Relaxed surfaces of LaMgSi (I4/mmm)

Miller indices refer to the conventional cell with roughly a = 4.3 Å, c = 15.9 Å. A slab's termination, or an adsorbate's site, needn't be the most stable one. Unless it was free, the lattice is the bulk crystal's, which may come from another functional.

A (112) slab (10 La, 10 Mg and 10 Si atoms), relaxed in r2SCAN+rVV10:
30
Lattice="6.1016 0 0 0 8.516 0 0 0 28.4478" pbc="T T F"
Si 0 0.629 7.879
La 3.051 1.439 8.073
Mg 1.527 6.929 8.664
Mg 4.574 6.929 8.664
La 0 3.671 9.027
Si 3.051 4.512 9.104
Si 3.051 8.252 10.658
La 0 0.361 11.003
Mg 1.519 5.787 11.386
Mg 4.582 5.787 11.386
La 3.051 2.755 11.814
Si 0 3.406 12.034
Si 0 7.109 13.569
La 3.051 7.733 13.771
Mg 1.525 4.691 14.224
Mg 4.576 4.691 14.224
La 0 1.648 14.676
Si 3.051 2.272 14.879
Si 3.051 5.975 16.413
La 0 6.626 16.634
Mg 1.532 3.594 17.062
Mg 4.57 3.594 17.062
La 3.051 0.504 17.444
Si 0 1.13 17.79
Si 0 4.869 19.343
La 3.051 5.711 19.421
Mg 1.523 2.453 19.784
Mg 4.578 2.453 19.784
La 0 7.942 20.375
Si 3.051 0.236 20.569

A (110) slab (10 La, 10 Mg and 10 Si atoms), relaxed in r2SCAN+rVV10:
30
Lattice="6.1016 0 0 -3.0508 7.9508 0 0 0 30.8939" pbc="T T F"
Mg 2.949 0 8.261
La -0.101 2.565 9.302
La 2.949 5.386 9.302
Si 2.949 2.279 9.438
Si -0.101 5.672 9.438
Mg 1.428 0 10.909
Mg 4.469 0 10.907
Si -0.101 2.005 12.36
La 2.949 2.715 12.411
La -0.102 5.236 12.411
Si 2.95 5.946 12.36
Mg 1.435 0 13.917
Mg 4.466 0 13.917
Si 2.95 2.006 15.447
La -0.101 2.665 15.447
La 2.95 5.286 15.447
Si -0.101 5.945 15.447
Mg 1.435 0 16.977
Mg 4.466 0 16.977
Si -0.101 2.005 18.534
La 2.949 2.715 18.483
La -0.102 5.236 18.483
Si 2.95 5.946 18.534
Mg 1.428 0 19.985
Mg 4.469 0 19.987
Si 2.949 2.279 21.456
Si -0.101 5.672 21.456
La -0.101 2.565 21.592
La 2.949 5.386 21.592
Mg 2.949 0 22.633

A (213) slab (24 La, 24 Mg and 24 Si atoms), relaxed in r2SCAN+rVV10:
72
Lattice="9.6474 0 0 -1.9295 16.9223 0 0 0 26.5186" pbc="T T F"
La 3.081 5.198 7.971
La 2.048 13.76 7.968
Mg -0.075 16.876 8.085
Si 5.659 6.475 8.506
Si 4.731 14.864 8.551
Mg 3.627 8.476 8.845
Mg 4.827 0.003 8.874
Si 3.108 2.219 8.982
Si 2.137 10.803 9.04
Mg 7.829 0.3 9.647
La 7.67 14.376 9.611
La 5.808 3.361 9.744
La 8.543 5.861 9.67
La 4.844 11.779 9.692
Mg 6.691 8.739 9.789
Si 1.812 6.8 10.145
Mg 0.163 9.221 10.234
Si 0.962 15.278 10.307
Mg 0.916 0.751 10.683
Si 7.702 11.259 10.695
Si 8.647 2.884 10.792
La 1.907 3.844 11.437
La 0.946 12.297 11.434
Mg 3.864 1.021 11.464
La 4.731 6.561 11.516
Mg 2.916 9.551 11.499
La 3.847 15.029 11.524
Si 7.678 7.459 12.1
Si 6.766 15.965 12.098
Mg 6.788 1.315 12.312
Mg 5.781 9.791 12.377
Si 4.842 3.522 12.566
Si 3.891 11.994 12.567
Mg -0.947 10.041 13.117
La 0.965 7.257 13.182
La 6.776 12.949 13.22
La 7.718 4.504 13.336
La -0.023 15.734 13.298
Mg -0.018 1.72 13.401
Si 3.841 8.24 13.952
Si 2.862 16.689 13.952
Mg 2.902 1.97 14.142
Mg 1.895 10.446 14.206
Si 1.004 4.302 14.419
Si -0.013 12.718 14.421
Mg 5.766 2.21 15.019
La 3.952 5.2 15.002
La 2.906 13.654 14.995
La 6.776 7.917 15.081
Mg 4.819 10.74 15.054
La 5.807 16.386 15.085
Si 0.036 8.877 15.727
Si 0.981 0.502 15.824
Mg 7.767 11.011 15.835
Si 5.791 13.406 16.212
Mg 8.52 2.54 16.285
Si 6.871 4.961 16.373
Mg 1.992 3.022 16.729
La 0.14 5.9 16.849
La 2.875 8.4 16.774
La 1.909 16.904 16.827
Mg 0.853 11.461 16.871
La -0.917 14.307 16.908
Si 6.546 0.959 17.478
Si 5.575 9.542 17.537
Mg 3.855 11.758 17.645
Mg 5.056 3.285 17.673
Si 3.024 5.286 18.012
Si 2.022 13.82 17.968
Mg 6.828 11.807 18.433
La 5.601 6.564 18.548
La 4.705 14.924 18.551

A (323) slab (36 La, 36 Mg and 36 Si atoms), relaxed in r2SCAN+rVV10:
108
Lattice="12.1235 0 0 1.216 20.9171 0 0 0 26.1452" pbc="T T F"
La 1.279 5.588 7.914
La 1.876 16.068 7.868
Mg 10.759 0.901 8.011
Si 4.631 14.886 8.321
Si 4.009 4.428 8.366
Mg 2.348 19.631 8.51
Mg 1.811 9.066 8.608
Si 11.404 3.403 8.714
Si 12.164 13.955 8.772
La 2.52 12.441 8.945
La 5.743 1.887 9.003
La 6.368 12.325 8.999
La 1.878 2.013 9.052
Mg 4.032 7.111 9.126
Mg 4.617 17.613 9.107
Si 8.496 0.538 9.451
Si 9.031 11.006 9.52
Si 4.269 9.938 9.691
Mg 6.94 15.66 9.684
Si 4.849 20.424 9.677
Mg 6.343 5.201 9.786
Mg 8.869 3.322 9.986
La 10.881 8.564 10.088
Mg 9.442 13.796 10.069
La 11.53 19.042 10.101
La 7.627 19.113 10.248
La 7.03 8.661 10.255
Si 1.52 7.044 10.545
Mg 11.609 11.83 10.466
Si 2.149 17.586 10.486
Mg 11.039 1.443 10.84
Si 8.753 6.166 10.84
Si 9.339 16.639 10.833
La 3.982 15.145 11.343
La 3.415 4.682 11.434
La 11.588 4.792 11.363
Mg 1.728 9.979 11.357
La 12.181 15.275 11.365
Mg 2.385 20.414 11.351
Si 6.193 3.209 11.701
Si 6.796 13.728 11.691
Mg 4.055 8.061 11.927
Mg 4.674 18.505 11.928
Si 1.964 12.764 11.986
Si 1.374 2.327 12.052
La 4.103 0.907 12.487
La 8.075 0.866 12.544
La 4.685 11.375 12.469
La 8.685 11.355 12.533
Mg 6.959 16.571 12.482
Mg 6.352 6.18 12.63
Si 11.381 9.839 12.882
Si 12.003 20.316 12.917
Mg 8.667 4.193 13.037
Mg 9.278 14.676 13.108
Si 7.159 19.47 13.228
Si 6.565 9.03 13.264
Mg 11.594 12.689 13.516
La 9.261 7.515 13.612
La 9.871 18.003 13.601
Mg 10.987 2.299 13.663
La 1.137 7.495 13.676
La 1.719 17.962 13.659
Si 4.448 16.542 14.093
Mg 1.148 0.364 14.217
Si 3.859 6.105 14.16
Mg 1.767 10.809 14.218
Si 11.753 15.66 14.445
Si 11.15 5.141 14.454
La 2.408 14.187 14.711
La 5.764 3.595 14.78
La 1.84 3.724 14.802
Mg 4.094 8.891 14.788
La 6.357 14.077 14.783
Mg 4.653 19.373 14.794
Si 8.607 2.23 15.312
Si 9.193 12.704 15.305
Mg 6.907 17.426 15.305
Si 4.302 11.825 15.601
Si 3.673 1.284 15.66
Mg 6.336 7.04 15.679
La 10.915 10.208 15.89
La 11.535 20.673 15.897
La 7.631 20.745 16.044
Mg 8.504 5.073 16.076
La 7.064 10.306 16.057
Mg 9.077 15.547 16.16
Mg 11.603 13.669 16.359
Mg 11.006 3.209 16.461
Si 1.553 8.931 16.454
Si 2.189 19.363 16.468
Si 8.915 7.863 16.626
Si 9.45 18.332 16.694
Mg 1.205 1.256 17.038
Mg 1.79 11.758 17.019
La 11.577 6.544 17.146
La 3.944 16.856 17.093
La 12.203 16.982 17.142
La 3.302 6.429 17.2
Si 5.781 4.915 17.373
Si 6.542 15.466 17.431
Mg 4.011 9.804 17.538
Mg 4.69 20.155 17.636
Si 1.191 3.984 17.824
Si 1.814 14.441 17.779
Mg 7.186 17.969 18.135
La 4.543 13.282 18.232
La 3.946 2.801 18.277

A (116) slab (12 La, 12 Mg and 12 Si atoms), relaxed in r2SCAN+rVV10:
36
Lattice="6.1016 0 0 0 12.1235 0 0 0 27.6799" pbc="T T F"
La 0 8.56 8.019
Si 3.051 9.241 8.383
Mg 1.521 11.538 9.024
Mg 4.58 11.538 9.024
Si 0 1.715 9.316
La 3.051 6.523 9.835
La 3.051 2.291 9.885
Si 0 6.932 10.389
Mg 1.523 9.293 10.94
Mg 4.579 9.293 10.94
Si 3.051 11.771 11.398
La 0 4.061 11.634
La 0 0.083 11.996
Si 3.051 4.511 12.198
Mg 1.518 6.967 12.887
Mg 4.584 6.967 12.887
Si 0 9.371 13.426
La 3.051 1.794 13.774
La 3.051 9.851 13.906
Si 0 2.273 14.254
Mg 1.518 4.677 14.793
Mg 4.584 4.677 14.793
Si 3.051 7.133 15.482
La 0 11.561 15.684
La 0 7.583 16.046
Si 3.051 11.997 16.282
Mg 1.523 2.351 16.74
Mg 4.579 2.351 16.74
Si 0 4.712 17.291
La 3.051 5.122 17.845
La 3.051 9.353 17.795
Si 0 9.929 18.364
Mg 1.521 0.106 18.656
Mg 4.58 0.106 18.656
Si 3.051 2.403 19.297
La 0 3.084 19.661

A (312) slab (16 La, 16 Mg and 16 Si atoms), relaxed in r2SCAN+rVV10:
48
Lattice="8.516 0 0 4.1443 12.9242 0 0 0 25.7207" pbc="T T F"
La 7.793 9.954 8.032
Si 9.264 3.138 8.059
Mg 8.339 0.359 8.17
La 3.695 4.195 8.422
Mg 5.743 7.023 8.424
Si 10.743 11.016 8.595
La 8.852 5.829 9.245
Mg 4.527 9.671 9.291
Si 6.095 11.999 9.258
Mg 6.979 3.097 9.531
La 4.918 0.199 9.74
Si 3.377 6.814 9.811
Si 7.234 8.218 10.468
La 1.465 1.89 10.698
Mg 5.777 5.477 10.939
Mg 12.105 12.028 10.898
La 10.163 9.199 11.019
Si 4.475 2.956 11.055
Si 8.225 4.232 11.862
Mg 4.682 8.078 12.04
La 6.671 10.863 11.993
Mg 6.88 1.65 12.2
La 2.705 5.241 12.411
Si 9.688 11.966 12.476
Si 0.786 0.219 13.245
La 7.769 6.944 13.31
Mg 3.595 10.535 13.521
La 3.804 1.322 13.728
Mg 5.792 4.107 13.681
Si 10.766 7.952 13.859
La 8.827 2.986 14.701
Si 5.999 9.228 14.666
Mg 6.885 0.157 14.823
Mg 4.698 6.708 14.782
La 9.01 10.295 15.023
Si 3.241 3.967 15.253
Si 7.098 5.371 15.91
La 5.556 11.986 15.98
Mg 3.495 9.088 16.19
Mg 5.948 2.513 16.43
Si 4.38 0.186 16.462
La 10.138 6.355 16.476
Si 8.248 1.168 17.126
Mg 4.732 5.162 17.297
La 6.78 7.99 17.299
Mg 10.652 11.826 17.551
La 2.682 2.23 17.689
Si 9.727 9.047 17.662

A (101) slab (16 La, 16 Mg and 16 Si atoms), relaxed in r2SCAN+rVV10 with the first 22 atoms held:
48
Lattice="8.516 0 0 2.1858 8.3475 0 0 0 32.2956" pbc="T T F"
Mg 6.877 2.659 12.684
Mg 7.97 6.833 12.684
La 1.403 4.092 13.384
La 2.496 8.266 13.384
Si 4.462 3.292 14.242
Si 5.555 7.465 14.242
Mg 5.784 0.715 14.766
Mg 6.877 4.889 14.766
Si 8.198 2.313 15.29
Si 9.291 6.487 15.29
La 2.741 1.512 16.148
La 3.834 5.686 16.148
Mg 5.784 2.945 16.848
Mg 6.877 7.119 16.848
La 7.733 0.205 17.548
La 8.826 4.379 17.548
Si 3.369 3.578 18.406
Si 4.462 7.751 18.406
Mg 4.691 1.002 18.93
Mg 5.784 5.175 18.93
Si 7.105 2.599 19.454
Si 8.198 6.773 19.454
La 6.054 5.1 8.032
Mg 7.891 2.327 8.615
Mg 9.057 6.607 8.605
La 2.499 3.816 9.246
La 3.659 7.957 9.3
Si 5.536 3.06 10.029
Si 6.628 7.133 10.032
Mg 6.773 0.449 10.596
Mg 7.969 4.606 10.646
Si 0.867 2.012 11.071
Si 1.935 6.18 11.087
La 3.809 1.242 11.999
La 4.884 5.403 11.995
La 2.675 5.967 20.312
La 1.713 1.748 20.408
Mg 5.755 7.305 20.87
Mg 4.746 3.355 20.994
La 6.479 0.574 21.748
La 7.856 4.629 21.661
Si 2.778 8.109 22.507
Si 2.272 3.894 22.616
Mg 4.601 5.279 23.329
Si 4.951 8.021 23.343
Si 6.281 3.04 23.547
Mg 3.901 2.038 23.572
La 0.61 2.036 24.324

A (100) slab (10 La, 10 Mg and 10 Si atoms), relaxed in r2SCAN+rVV10:
30
Lattice="4.3145 0 0 0 15.9015 0 0 0 24.2689" pbc="T T F"
Mg 2.157 7.951 7.698
Mg 2.157 0 7.898
La 0 2.761 7.864
La 0 13.14 7.864
Si 0 6.003 7.983
Si 0 9.899 7.983
Si 2.157 2.072 9.899
Si 2.157 13.829 9.899
Mg 0 0 9.981
La 2.157 5.293 9.968
Mg 0 7.951 9.952
La 2.157 10.608 9.968
Mg 2.157 0 12.134
La 0 2.753 12.134
Si 0 5.955 12.134
Mg 2.157 7.951 12.134
Si 0 9.947 12.134
La 0 13.148 12.134
Mg 0 0 14.288
La 2.157 5.293 14.301
Mg 0 7.951 14.317
La 2.157 10.608 14.301
Si 2.157 2.072 14.37
Si 2.157 13.829 14.37
Si 0 6.003 16.286
Si 0 9.899 16.286
Mg 2.157 0 16.371
La 0 2.761 16.405
La 0 13.14 16.405
Mg 2.157 7.951 16.571

A (323) slab (18 La, 18 Mg and 18 Si atoms), relaxed in r2SCAN+rVV10 with the first 21 atoms held:
54
Lattice="10.4762 0 0 -0.7036 12.1031 0 0 0 26.4311" pbc="T T F"
Si 7.738 8.363 11.322
Mg 3.109 5.948 11.465
Si 8.958 3.533 11.608
La -0.252 6.356 12.043
Mg 4.886 8.359 12.048
La -0.451 10.361 12.053
Si 1.519 1.081 12.489
Mg 6.663 10.769 12.632
Si 2.035 8.354 12.775
Mg 9.144 1.076 13.216
La 3.806 3.079 13.221
La 3.301 11.176 13.21
Si 5.072 5.901 13.656
Mg 0.444 3.486 13.799
Si 6.292 1.071 13.942
La 7.559 3.894 14.378
Mg 2.221 5.897 14.383
La 7.36 7.899 14.388
Si 8.626 10.722 14.823
Mg 3.998 8.307 14.966
Si 9.846 5.892 15.109
Si 6.93 6.278 8.037
Mg 2.09 3.632 8.323
La 9.196 4.207 8.648
La 9.205 8.063 8.58
Mg 4.254 5.795 8.662
Si -0.169 10.872 9.076
Si 1.13 6.023 9.206
Mg 5.825 8.401 9.25
La 2.889 0.65 9.752
La 2.313 8.873 9.777
Mg 7.584 10.832 9.81
Si 4.141 3.488 10.172
Mg 10.114 1.161 10.268
Si 4.738 10.796 10.318
La 6.598 1.539 10.923
Mg 1.309 3.547 11.014
La 6.518 5.517 11.004
La 1.214 0.608 15.502
La 0.628 8.759 15.469
Mg 5.7 10.656 15.656
Mg 8.185 0.996 16.087
Si 2.386 3.468 16.103
Si 2.942 10.813 16.161
Mg 10.02 3.449 16.61
La 4.922 1.45 16.71
La 4.816 5.402 16.651
Mg 1.328 5.929 17.185
Si 5.966 8.218 17.151
Si 7.311 3.337 17.371
La 8.382 6.196 17.847
Mg 3.056 8.676 17.787
La 8.29 10.011 17.805
Si 0.158 8.043 18.388

A (211) slab (24 La, 24 Mg and 24 Si atoms), relaxed in r2SCAN+rVV10:
72
Lattice="9.6474 0 0 -3.859 16.0182 0 0 0 27.1326" pbc="T T F"
Mg 4.39 15.882 7.986
La 6.867 5.072 8.236
La 0.101 13.073 8.207
Si 6.865 2.019 8.752
Si 0.17 10.176 8.8
Mg -2.001 15.973 8.934
Si 2.852 13.932 9.04
Si -0.114 5.884 9.078
Mg 4.924 7.919 9.106
La 2.957 10.732 9.433
Mg 4.952 0.169 9.546
La 0.008 2.739 9.471
Mg -1.735 8.236 9.498
La 2.83 5.329 9.993
La 5.74 13.366 10.038
Si 2.848 2.079 10.458
Mg 1.032 8.134 10.494
Si 5.778 10.123 10.503
Mg 7.696 0.178 10.844
Si -0.994 14.148 10.799
Si 5.752 5.991 10.887
La 5.763 2.919 11.4
La -0.974 10.968 11.403
Mg 0.934 0.261 11.755
Mg 3.778 8.266 11.762
La 1.898 13.585 11.946
La -0.979 5.58 11.957
Si 8.711 2.372 12.406
Si 1.972 10.4 12.39
Mg 3.866 0.326 12.499
Mg 6.757 8.338 12.493
Si 1.935 6.337 12.755
Si 4.827 14.344 12.786
La 1.947 3.146 13.244
La 4.828 11.153 13.235
Mg 0.052 8.47 13.462
Mg 6.702 0.469 13.671
La 4.806 5.793 13.888
La -1.934 13.804 13.897
Si -1.933 10.613 14.347
Si 4.818 2.601 14.377
Mg -0.004 0.6 14.64
Mg 2.887 8.613 14.634
Si 7.69 6.567 14.727
Si 0.922 14.557 14.743
La 7.732 3.359 15.176
La 0.997 11.372 15.187
Mg 2.975 0.672 15.371
Mg 5.819 8.678 15.378
La 0.99 6.02 15.732
La 3.869 13.989 15.73
Si 1.001 2.948 16.246
Mg -0.943 8.761 16.288
Si 3.888 10.809 16.334
Mg 5.722 0.805 16.638
Si -2.883 14.834 16.63
Si 3.905 6.86 16.675
La 3.923 3.61 17.14
La 6.802 11.591 17.094
Mg 8.488 0.702 17.635
Mg 1.802 8.77 17.586
La 6.745 6.199 17.662
La -0.063 14.225 17.7
Mg 1.829 1.02 18.027
Si 6.867 3.055 18.055
Si 0.042 11.025 18.093
Mg 4.895 8.984 18.199
Si 2.725 14.781 18.333
Si -0.112 6.92 18.38
La -0.114 3.867 18.896
La 2.793 11.884 18.926
Mg -1.496 9.075 19.146
